Relaxed structures from a DFT study of an adlayer of EtCp on Ru(0001)

They can include metastable forms and reference structures, such as a clean host or a free molecule. Learned potentials proposed many of the starting structures, and made any amorphous part.

A slab (C35H45Ru100), relaxed in rev-vdW-DF2 with the first 50 atoms held:
180
Lattice="13.5531 0 0 -6.7765 11.7373 0 0 0 27.5" pbc="T T F"
Ru 0 1.565 6
Ru 2.711 1.565 6
Ru 5.421 1.565 6
Ru 8.132 1.565 6
Ru 10.842 1.565 6
Ru -1.355 3.912 6
Ru 1.355 3.912 6
Ru 4.066 3.912 6
Ru 6.777 3.912 6
Ru 9.487 3.912 6
Ru -2.711 6.26 6
Ru 0 6.26 6
Ru 2.711 6.26 6
Ru 5.421 6.26 6
Ru 8.132 6.26 6
Ru -4.066 8.607 6
Ru -1.355 8.607 6
Ru 1.355 8.607 6
Ru 4.066 8.607 6
Ru 6.776 8.607 6
Ru -5.421 10.955 6
Ru -2.711 10.955 6
Ru 0 10.955 6
Ru 2.711 10.955 6
Ru 5.421 10.955 6
Ru 1.355 0.782 8.138
Ru 4.066 0.782 8.138
Ru 6.777 0.782 8.138
Ru 9.487 0.782 8.138
Ru 12.198 0.782 8.138
Ru 0 3.13 8.138
Ru 2.711 3.13 8.138
Ru 5.421 3.13 8.138
Ru 8.132 3.13 8.138
Ru 10.843 3.13 8.138
Ru -1.355 5.477 8.138
Ru 1.355 5.477 8.138
Ru 4.066 5.477 8.138
Ru 6.777 5.477 8.138
Ru 9.487 5.477 8.138
Ru -2.711 7.825 8.138
Ru 0 7.825 8.138
Ru 2.711 7.825 8.138
Ru 5.421 7.825 8.138
Ru 8.132 7.825 8.138
Ru -4.066 10.172 8.138
Ru -1.355 10.172 8.138
Ru 1.355 10.172 8.138
Ru 4.066 10.172 8.138
Ru 6.777 10.172 8.138
Ru 1.346 8.606 10.249
Ru 0.003 1.558 10.268
Ru 2.719 1.564 10.276
Ru 5.412 1.567 10.265
Ru 8.149 1.564 10.278
Ru 10.834 1.566 10.271
Ru -1.365 3.912 10.258
Ru 1.369 3.922 10.273
Ru 4.074 3.917 10.277
Ru 6.782 3.917 10.281
Ru 9.486 3.912 10.3
Ru -2.711 6.258 10.277
Ru 0.005 6.259 10.263
Ru 2.716 6.257 10.264
Ru 5.421 6.262 10.263
Ru 8.137 6.265 10.272
Ru -4.065 8.598 10.26
Ru -1.36 8.604 10.285
Ru 4.064 8.598 10.288
Ru 6.776 8.604 10.281
Ru -0.014 10.945 10.255
Ru -5.417 10.963 10.275
Ru -2.708 10.962 10.258
Ru 2.716 10.959 10.261
Ru 5.417 10.961 10.273
Ru 6.801 0.789 12.286
Ru 2.745 3.135 12.311
Ru 5.402 3.137 12.312
Ru 10.858 3.127 12.332
Ru -1.357 5.479 12.311
Ru 6.793 5.461 12.345
Ru -2.676 7.798 12.31
Ru -0.01 7.821 12.325
Ru 5.427 7.866 12.32
Ru 1.369 10.138 12.286
Ru -4.071 10.201 12.347
Ru 4.071 10.164 12.314
Ru 6.758 10.16 12.312
Ru 1.305 0.771 12.368
Ru 9.459 0.771 12.397
Ru 12.171 0.774 12.404
Ru 0.004 3.144 12.356
Ru 8.139 3.088 12.366
Ru 1.367 5.471 12.365
Ru 9.514 5.483 12.431
Ru 8.134 7.828 12.42
Ru 2.711 7.85 12.359
Ru -1.327 10.166 12.381
Ru 4.085 0.795 12.457
Ru 4.063 5.471 12.47
H 7.09 0.334 14.076
C 7.919 1.098 14.245
C 0.578 0.929 14.437
C 0.745 2.381 14.421
C 7.25 5.61 14.437
C 1.663 6.947 14.411
C -2.651 9.726 14.393
C 12.686 0.647 14.53
C 12.002 1.923 14.461
C -0.555 3 14.458
C 8.657 5.172 14.503
C 1.814 5.502 14.479
C 7.306 7.078 14.46
C 8.675 7.501 14.539
C 2.966 7.579 14.48
C -1.429 10.496 14.534
C -3.819 10.59 14.451
C 3.486 0.225 14.565
C 4.899 0.17 14.588
C 3.271 5.221 14.597
C 9.533 6.294 14.596
C 3.948 6.485 14.55
H 0.738 7.45 14.704
H -2.664 8.677 14.687
H 2.563 11.164 14.749
H 10.982 2.073 14.82
H 1.65 2.866 14.778
H 6.493 7.715 14.812
C 9.031 0.454 14.929
H 6.719 2.899 14.869
H 3.562 3.094 14.944
H -0.761 3.981 14.888
H 8.954 4.191 14.86
H -1.907 6.761 14.916
H 6.054 10.292 14.941
H 5.491 0.976 15.02
H 2.948 1.051 15.021
C 7.593 2.269 15.037
H 1.079 4.91 15.028
H 6.489 5.08 15.015
H 4.928 6.619 15.001
H -4.607 8.425 15.036
H 3.131 8.541 14.972
H 0.681 10.097 14.952
H -4.739 10.29 14.958
H 1.226 0.316 15.057
H 4.445 10.943 15.219
C 5.511 11.173 15.345
C 3.814 4.064 15.408
H 4.914 4.103 15.379
H -2.421 5.145 15.386
C -2.735 6.203 15.394
H -0.456 8.848 15.444
C -0.316 9.942 15.404
C 9.33 1.213 16.07
C 8.45 2.319 16.147
H 10.074 0.959 16.824
C -2.912 6.677 16.844
C -0.328 10.513 16.827
C 5.85 11.332 16.836
H -0.097 11.589 16.826
H 2.246 3.997 16.939
C 3.34 4.093 16.868
H 8.073 4.276 16.949
H -3.165 7.747 16.891
H 6.936 11.425 16.991
H 12.157 0.496 17.258
C 8.348 3.27 17.305
H 9.836 6.119 17.346
H -1.314 10.373 17.299
H 3.789 3.266 17.438
H 3.626 5.04 17.353
H -1.983 6.528 17.415
H 5.501 10.461 17.411
H 0.427 10.012 17.452
H 9.332 3.367 17.796
H 6.312 2.726 17.869
C 7.306 2.804 18.335
H 7.565 1.813 18.735
H 7.236 3.51 19.177

A slab (C35H45Ru100), relaxed in rev-vdW-DF2 with the first 50 atoms held:
180
Lattice="13.5531 0 0 -6.7765 11.7373 0 0 0 27.5" pbc="T T F"
Ru 0 1.565 6
Ru 2.711 1.565 6
Ru 5.421 1.565 6
Ru 8.132 1.565 6
Ru 10.842 1.565 6
Ru -1.355 3.912 6
Ru 1.355 3.912 6
Ru 4.066 3.912 6
Ru 6.777 3.912 6
Ru 9.487 3.912 6
Ru -2.711 6.26 6
Ru 0 6.26 6
Ru 2.711 6.26 6
Ru 5.421 6.26 6
Ru 8.132 6.26 6
Ru -4.066 8.607 6
Ru -1.355 8.607 6
Ru 1.355 8.607 6
Ru 4.066 8.607 6
Ru 6.776 8.607 6
Ru -5.421 10.955 6
Ru -2.711 10.955 6
Ru 0 10.955 6
Ru 2.711 10.955 6
Ru 5.421 10.955 6
Ru 1.355 0.782 8.138
Ru 4.066 0.782 8.138
Ru 6.777 0.782 8.138
Ru 9.487 0.782 8.138
Ru 12.198 0.782 8.138
Ru 0 3.13 8.138
Ru 2.711 3.13 8.138
Ru 5.421 3.13 8.138
Ru 8.132 3.13 8.138
Ru 10.843 3.13 8.138
Ru -1.355 5.477 8.138
Ru 1.355 5.477 8.138
Ru 4.066 5.477 8.138
Ru 6.777 5.477 8.138
Ru 9.487 5.477 8.138
Ru -2.711 7.825 8.138
Ru 0 7.825 8.138
Ru 2.711 7.825 8.138
Ru 5.421 7.825 8.138
Ru 8.132 7.825 8.138
Ru -4.066 10.172 8.138
Ru -1.355 10.172 8.138
Ru 1.355 10.172 8.138
Ru 4.066 10.172 8.138
Ru 6.777 10.172 8.138
Ru 0.004 1.555 10.266
Ru 2.715 1.563 10.278
Ru 5.408 1.566 10.264
Ru 8.146 1.565 10.276
Ru 10.831 1.565 10.274
Ru -1.364 3.913 10.258
Ru 1.371 3.923 10.271
Ru 4.072 3.918 10.277
Ru 6.781 3.919 10.279
Ru 9.485 3.91 10.299
Ru -2.709 6.258 10.275
Ru 0.006 6.261 10.263
Ru 2.717 6.258 10.265
Ru 5.418 6.263 10.261
Ru 8.137 6.265 10.27
Ru -4.066 8.598 10.261
Ru -1.359 8.605 10.284
Ru 1.346 8.608 10.251
Ru 4.063 8.601 10.289
Ru 6.776 8.603 10.282
Ru -0.014 10.943 10.256
Ru -5.416 10.966 10.279
Ru -2.708 10.963 10.258
Ru 2.715 10.959 10.263
Ru 5.419 10.96 10.274
Ru 6.798 0.789 12.285
Ru 0.003 3.145 12.344
Ru 2.746 3.135 12.311
Ru 5.398 3.138 12.311
Ru 10.86 3.125 12.336
Ru -1.355 5.483 12.309
Ru 6.797 5.457 12.342
Ru -2.676 7.799 12.31
Ru -0.01 7.823 12.326
Ru 5.423 7.864 12.318
Ru 1.371 10.145 12.293
Ru -4.072 10.198 12.344
Ru 4.074 10.162 12.318
Ru 6.764 10.155 12.314
Ru 1.3 0.776 12.384
Ru 9.458 0.777 12.391
Ru 12.169 0.773 12.389
Ru 8.13 3.087 12.367
Ru 1.367 5.47 12.36
Ru 9.519 5.478 12.426
Ru 8.139 7.822 12.416
Ru 2.71 7.851 12.362
Ru -1.329 10.168 12.383
Ru 4.082 0.794 12.46
Ru 4.062 5.469 12.477
H 7.055 0.374 14.082
C 7.823 1.198 14.261
C 11.961 1.993 14.419
C 0.722 2.336 14.427
C -0.547 3.02 14.437
C 7.278 5.554 14.429
C 1.657 6.955 14.405
C 7.309 7.018 14.446
C -2.646 9.725 14.395
C -3.83 10.565 14.449
C 12.578 0.682 14.543
C 0.482 0.897 14.469
C 8.691 5.136 14.497
C 1.797 5.507 14.473
C 8.672 7.469 14.53
C 2.963 7.578 14.483
C -1.44 10.52 14.534
C 3.443 0.21 14.563
C 4.858 0.186 14.586
C 3.251 5.218 14.601
C 9.547 6.275 14.591
C 3.938 6.477 14.558
H 0.734 7.465 14.698
H -2.642 8.676 14.692
H 10.945 2.19 14.772
H 1.645 2.787 14.783
H 6.481 7.634 14.793
H 6.707 9.78 14.798
H 4.393 10.797 14.817
H 2.564 11.36 14.774
C 8.982 0.635 14.936
H 6.505 2.91 14.872
H -0.716 4.006 14.87
H 9.004 4.164 14.867
H -1.902 6.778 14.917
H 0.683 10.174 14.94
H 2.883 1.021 15.018
H 5.431 0.999 15.026
H 3.563 3.092 14.951
H 1.06 4.92 15.022
H 6.516 5.015 14.996
H 4.916 6.6 15.017
H -4.627 8.393 15.039
H 3.131 8.54 14.973
H -4.738 10.246 14.959
H 1.126 0.25 15.057
C 7.412 2.335 15.053
C 3.774 4.065 15.43
H -2.388 5.151 15.378
C -2.72 6.203 15.389
H -0.42 8.899 15.442
C -0.308 9.996 15.399
C 5.229 11.271 15.363
H 4.873 4.128 15.454
C 6.23 10.179 15.717
C 9.232 1.421 16.073
C 8.268 2.453 16.16
H 5.718 9.34 16.213
H 4.799 11.675 16.296
H 7.02 10.536 16.394
H 9.997 1.233 16.827
C -2.91 6.666 16.842
C -0.325 10.57 16.82
H -0.12 11.651 16.815
H 2.139 3.966 16.889
C 3.233 4.08 16.866
H 7.834 4.404 16.949
H -3.184 7.731 16.893
C 8.11 3.401 17.314
H 9.847 6.09 17.337
H -1.304 10.408 17.299
H 3.482 5.029 17.368
H -1.98 6.531 17.415
H 0.446 10.089 17.442
H 3.668 3.257 17.454
H 6.068 2.816 17.812
H 9.077 3.511 17.834
C 7.044 2.919 18.31
H 7.311 1.936 18.725
H 6.929 3.627 19.145

A slab (C35H45Ru100), relaxed in rev-vdW-DF2 with the first 50 atoms held:
180
Lattice="13.5531 0 0 -6.7765 11.7373 0 0 0 27.5" pbc="T T F"
Ru 0 1.565 6
Ru 2.711 1.565 6
Ru 5.421 1.565 6
Ru 8.132 1.565 6
Ru 10.842 1.565 6
Ru -1.355 3.912 6
Ru 1.355 3.912 6
Ru 4.066 3.912 6
Ru 6.777 3.912 6
Ru 9.487 3.912 6
Ru -2.711 6.26 6
Ru 0 6.26 6
Ru 2.711 6.26 6
Ru 5.421 6.26 6
Ru 8.132 6.26 6
Ru -4.066 8.607 6
Ru -1.355 8.607 6
Ru 1.355 8.607 6
Ru 4.066 8.607 6
Ru 6.776 8.607 6
Ru -5.421 10.955 6
Ru -2.711 10.955 6
Ru 0 10.955 6
Ru 2.711 10.955 6
Ru 5.421 10.955 6
Ru 1.355 0.782 8.138
Ru 4.066 0.782 8.138
Ru 6.777 0.782 8.138
Ru 9.487 0.782 8.138
Ru 12.198 0.782 8.138
Ru 0 3.13 8.138
Ru 2.711 3.13 8.138
Ru 5.421 3.13 8.138
Ru 8.132 3.13 8.138
Ru 10.843 3.13 8.138
Ru -1.355 5.477 8.138
Ru 1.355 5.477 8.138
Ru 4.066 5.477 8.138
Ru 6.777 5.477 8.138
Ru 9.487 5.477 8.138
Ru -2.711 7.825 8.138
Ru 0 7.825 8.138
Ru 2.711 7.825 8.138
Ru 5.421 7.825 8.138
Ru 8.132 7.825 8.138
Ru -4.066 10.172 8.138
Ru -1.355 10.172 8.138
Ru 1.355 10.172 8.138
Ru 4.066 10.172 8.138
Ru 6.777 10.172 8.138
Ru -0.008 1.563 10.273
Ru 2.714 1.565 10.263
Ru 5.411 1.567 10.266
Ru 8.141 1.574 10.262
Ru 10.84 1.552 10.265
Ru -1.356 3.924 10.253
Ru 1.367 3.921 10.281
Ru 4.069 3.918 10.276
Ru 6.782 3.907 10.299
Ru 9.479 3.907 10.269
Ru -2.702 6.255 10.265
Ru 0.003 6.27 10.269
Ru 2.712 6.265 10.273
Ru 5.422 6.261 10.264
Ru 8.128 6.251 10.268
Ru -4.07 8.61 10.277
Ru -1.355 8.6 10.27
Ru 1.353 8.602 10.262
Ru 4.081 8.608 10.275
Ru 6.773 8.612 10.263
Ru -5.418 10.949 10.265
Ru -0.006 10.943 10.259
Ru -2.711 10.965 10.29
Ru 2.714 10.963 10.287
Ru 5.433 10.95 10.294
Ru 1.335 0.782 12.339
Ru 6.783 0.777 12.321
Ru 12.182 0.764 12.32
Ru -0.007 3.126 12.334
Ru 5.394 3.163 12.316
Ru 1.385 5.486 12.314
Ru 4.061 5.478 12.32
Ru 6.773 5.457 12.332
Ru 9.476 5.468 12.303
Ru -2.702 7.812 12.312
Ru 8.161 7.802 12.346
Ru -4.045 10.145 12.317
Ru -1.393 10.16 12.313
Ru 1.338 10.173 12.316
Ru 4.079 10.194 12.32
Ru 4.062 0.778 12.386
Ru 9.47 0.816 12.383
Ru 2.737 3.132 12.377
Ru 8.112 3.143 12.398
Ru 10.852 3.129 12.366
Ru -1.39 5.487 12.394
Ru 2.709 7.817 12.389
Ru 5.424 7.838 12.387
Ru -0.002 7.838 12.461
Ru 6.788 10.172 12.452
H 6.92 0.799 14.178
C 2.578 1.474 14.202
C 7.838 1.527 14.181
H 1.578 0.945 14.311
C 11.77 2.609 14.426
C -0.374 2.982 14.441
C 10.987 3.81 14.432
C -0.319 4.433 14.4
C 6.927 7.362 14.431
C 2.53 9.055 14.411
C 1.297 9.839 14.418
C -1.676 4.988 14.492
C 2.197 7.657 14.519
C 8.165 8.109 14.474
C 5.797 8.279 14.493
C 0.178 8.9 14.542
C 7.798 9.529 14.504
C 3.781 0.774 14.63
C 2.736 2.879 14.584
H 6.55 3.34 14.591
C 0.721 7.573 14.579
C 6.362 9.661 14.582
C 7.519 2.858 14.722
H 0.572 4.969 14.737
H 6.855 6.309 14.725
H 3.484 9.473 14.734
H 11.412 1.647 14.787
H 9.98 3.864 14.834
H -1.286 10.421 14.75
H 9.448 0.091 14.94
H 1.907 3.516 14.873
H 9.083 7.73 14.924
H -5.082 10.293 14.906
H -3.011 11.455 14.899
C 8.951 1.053 15.006
H 0.355 2.379 14.978
H 2.842 6.915 14.993
H -1.955 8.811 15.002
H 1.228 10.774 14.972
H 4.748 11.033 15.038
H 4.636 5.017 15.141
H 0.224 6.752 15.08
H 4.908 7.993 15.062
C -1.069 9.43 15.206
C 4.598 1.744 15.326
C 3.994 2.989 15.295
H -1.681 7.012 15.292
H 6.359 11.652 15.349
H -3.191 6.136 15.429
C 5.738 10.744 15.435
C -2.095 6.027 15.514
H 5.541 1.516 15.823
C 8.312 3.088 15.871
C 4.454 4.26 15.937
C 9.185 1.991 16.019
H 5.419 4.09 16.438
H 7.461 4.974 16.395
H 2.482 5.054 16.476
C -0.886 9.616 16.721
H 9.949 1.894 16.793
C 8.191 4.256 16.802
C 3.451 4.83 16.949
H 9.151 4.801 16.857
C -1.722 5.612 16.945
H -0.041 10.285 16.942
C 5.61 10.336 16.91
H 4.944 9.468 17.029
H -0.629 5.609 17.085
H -2.086 4.598 17.173
H -0.69 8.649 17.209
H -1.792 10.052 17.17
H 6.592 10.067 17.329
H 3.829 5.764 17.391
H 5.197 11.163 17.508
H -2.154 6.305 17.685
H 3.265 4.114 17.764
H 6.811 3.333 18.225
C 7.782 3.85 18.225
H 8.521 3.164 18.665
H 7.704 4.731 18.88

A slab (C49H63Ru100), relaxed in rev-vdW-DF2 with the first 50 atoms held:
212
Lattice="13.5531 0 0 -6.7765 11.7373 0 0 0 27.5" pbc="T T F"
Ru 0 1.565 6
Ru 2.711 1.565 6
Ru 5.421 1.565 6
Ru 8.132 1.565 6
Ru 10.842 1.565 6
Ru -1.355 3.912 6
Ru 1.355 3.912 6
Ru 4.066 3.912 6
Ru 6.777 3.912 6
Ru 9.487 3.912 6
Ru -2.711 6.26 6
Ru 0 6.26 6
Ru 2.711 6.26 6
Ru 5.421 6.26 6
Ru 8.132 6.26 6
Ru -4.066 8.607 6
Ru -1.355 8.607 6
Ru 1.355 8.607 6
Ru 4.066 8.607 6
Ru 6.776 8.607 6
Ru -5.421 10.955 6
Ru -2.711 10.955 6
Ru 0 10.955 6
Ru 2.711 10.955 6
Ru 5.421 10.955 6
Ru 1.355 0.782 8.138
Ru 4.066 0.782 8.138
Ru 6.777 0.782 8.138
Ru 9.487 0.782 8.138
Ru 12.198 0.782 8.138
Ru 0 3.13 8.138
Ru 2.711 3.13 8.138
Ru 5.421 3.13 8.138
Ru 8.132 3.13 8.138
Ru 10.843 3.13 8.138
Ru -1.355 5.477 8.138
Ru 1.355 5.477 8.138
Ru 4.066 5.477 8.138
Ru 6.777 5.477 8.138
Ru 9.487 5.477 8.138
Ru -2.711 7.825 8.138
Ru 0 7.825 8.138
Ru 2.711 7.825 8.138
Ru 5.421 7.825 8.138
Ru 8.132 7.825 8.138
Ru -4.066 10.172 8.138
Ru -1.355 10.172 8.138
Ru 1.355 10.172 8.138
Ru 4.066 10.172 8.138
Ru 6.777 10.172 8.138
Ru 6.771 8.613 10.246
Ru -0.016 1.575 10.276
Ru 2.714 1.571 10.251
Ru 5.422 1.561 10.262
Ru 8.122 1.562 10.269
Ru 10.848 1.569 10.291
Ru -1.35 3.909 10.291
Ru 1.364 3.914 10.292
Ru 4.06 3.923 10.267
Ru 6.786 3.918 10.281
Ru 9.485 3.917 10.294
Ru 0.001 6.246 10.266
Ru 5.426 6.243 10.263
Ru 8.13 6.24 10.29
Ru -2.714 6.272 10.316
Ru 2.718 6.254 10.293
Ru -4.049 8.605 10.252
Ru -1.368 8.609 10.253
Ru 1.359 8.603 10.268
Ru 4.059 8.605 10.26
Ru -5.43 10.948 10.26
Ru 0.011 10.944 10.266
Ru 2.707 10.949 10.278
Ru -2.699 10.953 10.251
Ru 5.416 10.968 10.28
Ru 1.336 0.816 12.295
Ru 4.064 0.757 12.277
Ru 9.489 0.75 12.326
Ru 5.422 3.103 12.299
Ru 10.823 3.153 12.343
Ru 1.362 5.462 12.323
Ru 0.036 7.812 12.319
Ru 2.686 7.835 12.335
Ru 5.47 7.801 12.293
Ru 8.159 7.827 12.293
Ru 1.346 10.129 12.339
Ru -1.359 10.191 12.292
Ru 4.114 10.153 12.347
Ru 6.791 10.182 12.319
Ru 6.737 0.752 12.371
Ru 12.194 0.787 12.406
Ru 2.724 3.109 12.387
Ru 8.157 3.057 12.358
Ru 0.038 3.159 12.38
Ru 4.04 5.445 12.403
Ru 9.509 5.449 12.416
Ru -1.353 5.509 12.359
Ru 6.768 5.491 12.421
Ru -2.734 7.876 12.403
Ru -4.077 10.255 12.366
H 1.153 0.957 14.138
C 1.478 2.079 14.132
C 6.507 2.232 14.072
H 5.605 2.953 14.143
C 3.887 11.711 14.142
H -0.461 7.877 14.153
C -5.298 9.657 14.23
H 9.612 0.413 14.257
H 10.624 3.442 14.267
C 4.209 6.978 14.261
C 5.631 7.309 14.343
C 8.595 8.227 14.325
C 10.617 4.581 14.373
H -0.669 4.822 14.365
C 0.659 8.034 14.401
H 3.419 7.699 14.518
C -3.495 8.199 14.504
H 7.246 10.047 14.477
H 0.639 10.306 14.477
C 7.783 2.733 14.574
H 7.954 3.805 14.588
C 4.045 5.582 14.646
C 4.072 10.337 14.585
C -4.117 10.441 14.557
C 11.778 0.74 14.693
C 6.293 0.942 14.693
H 3.642 1.754 14.699
C -1.647 5.228 14.671
C 6.317 6.045 14.692
H 3.241 9.652 14.698
H 5.31 0.481 14.771
C 2.744 2.366 14.798
H -0.579 2.687 14.81
C 0.481 2.888 14.836
H 5.974 8.24 14.79
C -3.048 9.516 14.806
H 11.606 1.784 14.936
C 1.018 9.357 14.884
H 3.105 5.178 15.014
H -2.984 7.357 14.951
H 8.006 7.585 14.98
H -4.141 11.451 14.963
C 5.329 5.108 15.079
H 7.299 6.019 15.163
H -1.133 10.422 15.248
H 1.069 6.023 15.308
C 9.743 5.032 15.449
C 1.169 7.106 15.376
C 5.166 10.345 15.507
C 8.236 1.816 15.594
H 8.721 4.736 15.638
C 5.72 11.605 15.605
C 7.339 0.758 15.65
C -1.891 9.789 15.715
C -1.79 5.987 15.838
C 2.462 3.169 15.926
H -1.385 8.839 15.939
C 1.099 3.487 15.965
H 4.995 3.194 16.074
C 1.686 9.211 16.094
H 5.465 9.502 16.13
H 10.134 2.646 16.21
H 6.633 3.808 16.168
C 5.583 4.114 16.178
C -3.111 5.846 16.332
H -1.006 6.585 16.296
H 0.62 1.021 16.372
C 1.782 7.817 16.405
H 0.628 11.663 16.351
C 9.345 1.987 16.596
C -0.055 0.208 16.672
H 3.166 3.416 16.713
H 2.089 10.017 16.707
H 9.816 1.007 16.787
H -6.202 11.058 16.862
H -2.756 11.459 16.854
C -2.347 10.451 17.025
H 0.341 5.18 17.08
H -0.652 3.744 17.151
C 0.397 4.083 17.155
H -4.014 7.555 17.244
H 4.481 7.691 17.194
C 5.306 4.752 17.55
H 2.497 6.165 17.54
C -3.687 6.536 17.533
H -3.126 9.853 17.524
H 4.263 5.079 17.65
H 5.947 5.632 17.707
C 2.397 7.256 17.653
H -1.493 10.545 17.713
H 12.194 1.517 17.848
H 8.406 3.566 17.79
C 8.841 2.564 17.929
H 8.951 6.007 17.85
C 12.785 0.598 17.98
C 3.755 7.873 18.002
H 3.675 8.961 18.14
H 5.52 4.023 18.347
H 5.321 11.537 18.296
H 8.065 1.919 18.368
H -1.817 7.224 18.434
C 1.055 3.734 18.494
H 1.707 7.407 18.506
H 1.18 2.649 18.612
H 2.05 4.194 18.591
H 9.668 2.655 18.652
C -2.709 6.638 18.707
H -0.045 0.769 18.791
H 4.161 7.444 18.93
H -2.369 5.641 19.024
H 0.442 4.105 19.329
H -3.178 7.132 19.57

A slab (C49H63Ru100), relaxed in rev-vdW-DF2 with the first 50 atoms held:
212
Lattice="13.5531 0 0 -6.7765 11.7373 0 0 0 27.5" pbc="T T F"
Ru 0 1.565 6
Ru 2.711 1.565 6
Ru 5.421 1.565 6
Ru 8.132 1.565 6
Ru 10.842 1.565 6
Ru -1.355 3.912 6
Ru 1.355 3.912 6
Ru 4.066 3.912 6
Ru 6.777 3.912 6
Ru 9.487 3.912 6
Ru -2.711 6.26 6
Ru 0 6.26 6
Ru 2.711 6.26 6
Ru 5.421 6.26 6
Ru 8.132 6.26 6
Ru -4.066 8.607 6
Ru -1.355 8.607 6
Ru 1.355 8.607 6
Ru 4.066 8.607 6
Ru 6.776 8.607 6
Ru -5.421 10.955 6
Ru -2.711 10.955 6
Ru 0 10.955 6
Ru 2.711 10.955 6
Ru 5.421 10.955 6
Ru 1.355 0.782 8.138
Ru 4.066 0.782 8.138
Ru 6.777 0.782 8.138
Ru 9.487 0.782 8.138
Ru 12.198 0.782 8.138
Ru 0 3.13 8.138
Ru 2.711 3.13 8.138
Ru 5.421 3.13 8.138
Ru 8.132 3.13 8.138
Ru 10.843 3.13 8.138
Ru -1.355 5.477 8.138
Ru 1.355 5.477 8.138
Ru 4.066 5.477 8.138
Ru 6.777 5.477 8.138
Ru 9.487 5.477 8.138
Ru -2.711 7.825 8.138
Ru 0 7.825 8.138
Ru 2.711 7.825 8.138
Ru 5.421 7.825 8.138
Ru 8.132 7.825 8.138
Ru -4.066 10.172 8.138
Ru -1.355 10.172 8.138
Ru 1.355 10.172 8.138
Ru 4.066 10.172 8.138
Ru 6.777 10.172 8.138
Ru 5.426 1.544 10.273
Ru 0.013 1.563 10.274
Ru 2.712 1.566 10.278
Ru 8.125 1.569 10.283
Ru 10.84 1.566 10.251
Ru -1.34 3.913 10.269
Ru 1.36 3.918 10.26
Ru 4.062 3.92 10.269
Ru 6.795 3.929 10.284
Ru 9.479 3.919 10.273
Ru -2.7 6.236 10.269
Ru 5.432 6.245 10.262
Ru 8.133 6.249 10.304
Ru -0.002 6.256 10.27
Ru 2.728 6.253 10.281
Ru -4.065 8.603 10.261
Ru -1.35 8.607 10.265
Ru 1.355 8.598 10.271
Ru 4.062 8.607 10.258
Ru 6.789 8.62 10.26
Ru -2.707 10.939 10.287
Ru -0.004 10.941 10.282
Ru -5.425 10.972 10.294
Ru 2.7 10.953 10.262
Ru 5.428 10.95 10.257
Ru 4.045 0.758 12.335
Ru 9.528 0.761 12.311
Ru 12.206 0.794 12.344
Ru 0.037 3.13 12.309
Ru 5.45 3.11 12.286
Ru 10.861 3.158 12.301
Ru 1.36 5.443 12.31
Ru -2.691 7.83 12.299
Ru 0.064 7.802 12.342
Ru 2.688 7.834 12.33
Ru 5.475 7.815 12.277
Ru 8.138 7.828 12.298
Ru 1.352 10.14 12.319
Ru 4.062 10.15 12.345
Ru 6.768 10.181 12.345
Ru 6.798 0.748 12.372
Ru 1.359 0.84 12.402
Ru 2.728 3.147 12.373
Ru 8.165 3.105 12.386
Ru -1.312 5.457 12.379
Ru 4.081 5.454 12.387
Ru 6.787 5.501 12.423
Ru 9.522 5.517 12.4
Ru -4.093 10.128 12.365
Ru -1.376 10.171 12.394
C 6.64 2.292 14.077
H 5.67 2.895 14.142
C -2.829 9.04 14.132
C 10.726 0.812 14.247
C 2.807 1.426 14.199
H 10.77 3.435 14.225
C -2.62 4.554 14.17
C 4.272 7.031 14.191
H -0.31 7.655 14.23
H -2.646 7.888 14.17
C 3.224 11.29 14.244
H 3.633 0.644 14.277
C 5.668 7.445 14.343
H 3.427 7.688 14.444
C 12.121 0.496 14.522
C 0.802 7.791 14.463
C 4.185 10.232 14.538
H 10.273 1.722 14.627
C 3.074 2.807 14.567
C 7.805 2.978 14.638
C 4.188 5.636 14.598
H -4.995 8.757 14.57
C -4.154 9.466 14.587
H 2.203 11.234 14.603
H 5.728 0.34 14.706
C 6.614 0.965 14.662
H 4.08 3.173 14.704
H -0.453 4.416 14.73
C -1.346 5.043 14.691
C 1.523 1.095 14.781
H 7.715 4.045 14.802
C 9.9 5.393 14.772
C 6.406 6.25 14.787
H 5.944 8.403 14.765
H 0.866 10.02 14.778
C 5.447 10.836 14.849
H 1.173 0.077 14.872
H 12.792 1.237 14.911
H 8.868 5.103 14.88
C -1.864 9.8 14.897
H 3.26 5.241 14.986
H 3.854 9.318 15.016
H -0.834 9.504 15.043
C 1.195 9.034 15.108
C 5.462 5.262 15.15
H 1.123 5.685 15.164
H 7.383 6.348 15.257
C 1.314 6.743 15.323
C 2.036 3.214 15.46
C 1.109 2.204 15.626
H 7.085 9.58 15.592
C 7.645 0.928 15.659
C 8.345 2.123 15.677
C -1.648 6.044 15.666
C -3.022 6.249 15.727
C -3.933 10.334 15.705
C 6.341 10.306 15.95
C -2.576 10.557 15.884
H 2.032 4.144 16.02
H 5.943 3.311 16.082
H -0.952 2.601 16.207
C 1.92 8.742 16.247
H 7.797 0.097 16.35
H 10.209 3.056 16.253
C 5.571 4.317 16.328
H -0.914 6.539 16.3
H 6.92 11.149 16.347
C 1.992 7.31 16.392
H -4.694 10.693 16.388
H 8.776 7.19 16.54
H 5.084 0.606 16.71
C 0.007 2.287 16.661
C 9.355 2.532 16.717
H 4.548 4.165 16.711
C -3.705 7.084 16.773
H -3.291 8.105 16.773
H 5.035 8.763 16.817
H 2.35 9.467 16.939
H 10.348 0.608 16.976
C -1.982 11.327 17.031
H -0.186 1.287 17.083
H 7.491 5.003 17.127
C 5.569 9.675 17.12
H -1.038 10.837 17.331
H 8.893 3.3 17.366
H 0.339 4.305 17.443
C 6.447 4.888 17.45
H 2.649 5.524 17.381
C 2.646 6.612 17.547
H 4.831 10.379 17.534
C 9.87 1.387 17.589
H 3.71 6.912 17.612
C 0.303 3.265 17.802
H 6.087 5.877 17.772
H 6.273 9.404 17.922
H 2.97 0.309 17.991
H 9.054 0.916 18.159
H 9.608 5.466 18.232
C -3.541 6.488 18.18
C -2.911 11.455 18.24
H 10.613 1.755 18.313
H 1.264 3.037 18.29
H 6.438 4.214 18.32
H -2.477 6.438 18.458
H -0.492 3.212 18.56
H -3.244 10.469 18.599
H 0.91 6.583 18.868
C 1.961 6.912 18.888
H -4.062 7.103 18.93
H 4.377 0.229 19.067
H 1.966 7.991 19.102
H 2.467 6.397 19.718
